Relaxed structures: P21/c NdSe2(100) on Fd-3m Ge(100)

1 cell of NdSe2(100) on 2 of Ge(100), with [010] along [011]; the film is strained by −4.4% and −4.8% in the plane and +3.8% along its normal. The learned potential PET-MAD placed the film on the substrate, for up to three pairs of terminations. DFT then relaxed up to 6 Å on each side of the interface, with the rest of the substrate held and the rest of the film rigid, and the same atoms of each slab alone.

The interface (32 Ge, 4 H, 12 Nd and 24 Se atoms), relaxed in r2SCAN+rVV10:
72
Lattice="4.0008 0 0 0 8.0016 0 0 0 64" pbc="T T F"
H 1.194 2.016 7.596
H 2.812 2.007 7.601
H 1.194 6.016 7.596
H 2.812 6.008 7.601
Ge 0.005 2.009 8.541
Ge 0.005 6.01 8.541
Ge 0.003 0.008 9.918
Ge 0.003 4.009 9.918
Ge 2.004 0.005 11.327
Ge 2.004 4.005 11.327
Ge 2.001 2.005 12.748
Ge 2.001 6.005 12.748
Ge 0 2 14.165
Ge 0 6.001 14.165
Ge 0 0 15.579
Ge 0 4.001 15.579
Ge 2 0 16.994
Ge 2 4.001 16.994
Ge 2 2 18.408
Ge 2 6.001 18.408
Ge 0 2 19.823
Ge 0 6.001 19.823
Ge 0 0 21.237
Ge 0 4.001 21.237
Ge 2 0 22.652
Ge 2 4.001 22.652
Ge 2 2 24.066
Ge 2 6.001 24.066
Ge 0.006 1.954 25.489
Ge 0.005 5.952 25.488
Ge 3.987 3.946 26.918
Ge 3.983 7.946 26.912
Ge 1.983 3.916 28.376
Ge 1.979 7.909 28.368
Ge 2.669 1.896 29.689
Ge 2.696 5.906 29.691
Se 1.342 2.872 31.791
Se 1.381 6.875 31.799
Nd 3.295 0.914 32.736
Nd 3.437 4.911 32.721
Se 1.193 0.786 35.046
Se 1.585 4.79 35.043
Se 3.136 2.871 35.064
Se 3.65 6.87 35.067
Nd 1.319 2.804 37.414
Nd 1.47 6.806 37.417
Se 3.385 0.813 38.322
Se 3.406 4.813 38.322
Se 1.383 2.835 40.541
Se 1.408 6.835 40.543
Nd 3.32 0.843 41.449
Nd 3.471 4.843 41.449
Se 1.171 0.797 43.824
Se 3.174 2.867 43.847
Se 1.616 4.801 43.824
Se 3.615 6.866 43.849
Nd 1.319 2.821 46.222
Nd 1.47 6.822 46.225
Se 3.385 0.83 47.13
Se 3.406 4.83 47.13
Se 1.383 2.852 49.348
Se 1.408 6.852 49.35
Nd 3.32 0.86 50.257
Nd 3.471 4.86 50.257
Se 1.184 0.81 52.681
Se 3.195 2.877 52.691
Se 1.603 4.813 52.682
Se 3.595 6.875 52.694
Nd 1.327 2.827 55.097
Nd 1.463 6.827 55.1
Se 3.379 0.833 56.1
Se 3.413 4.833 56.102

The strained slab of P21/c NdSe2(100) alone (12 Nd and 24 Se atoms), relaxed in r2SCAN+rVV10:
36
Lattice="4.0008 0 0 0 8.0016 0 0 0 38.4" pbc="T T F"
Se 1.629 2.041 7.093
Se 1.668 6.041 7.093
Nd 3.57 0.052 8.092
Nd 3.728 4.053 8.091
Se 3.427 2.067 10.437
Se 1.877 3.991 10.418
Se 3.872 6.068 10.438
Se 1.419 7.991 10.418
Nd 1.573 2.014 12.777
Nd 1.724 6.016 12.781
Se 3.639 0.023 13.686
Se 3.66 4.023 13.686
Se 1.636 2.046 15.904
Se 1.661 6.045 15.906
Nd 3.573 0.053 16.813
Nd 3.725 4.053 16.813
Se 1.424 0.008 19.188
Se 3.428 2.078 19.21
Se 1.87 4.012 19.187
Se 3.869 6.076 19.213
Nd 1.573 2.031 21.585
Nd 1.724 6.033 21.588
Se 3.639 0.04 22.494
Se 3.66 4.04 22.494
Se 1.636 2.063 24.712
Se 1.661 6.063 24.714
Nd 3.573 0.07 25.621
Nd 3.725 4.07 25.621
Se 1.438 0.02 28.045
Se 1.857 4.024 28.046
Se 3.449 2.087 28.055
Se 3.848 6.085 28.057
Nd 1.581 2.037 30.461
Nd 1.716 6.038 30.463
Se 3.632 0.043 31.464
Se 3.667 4.043 31.466
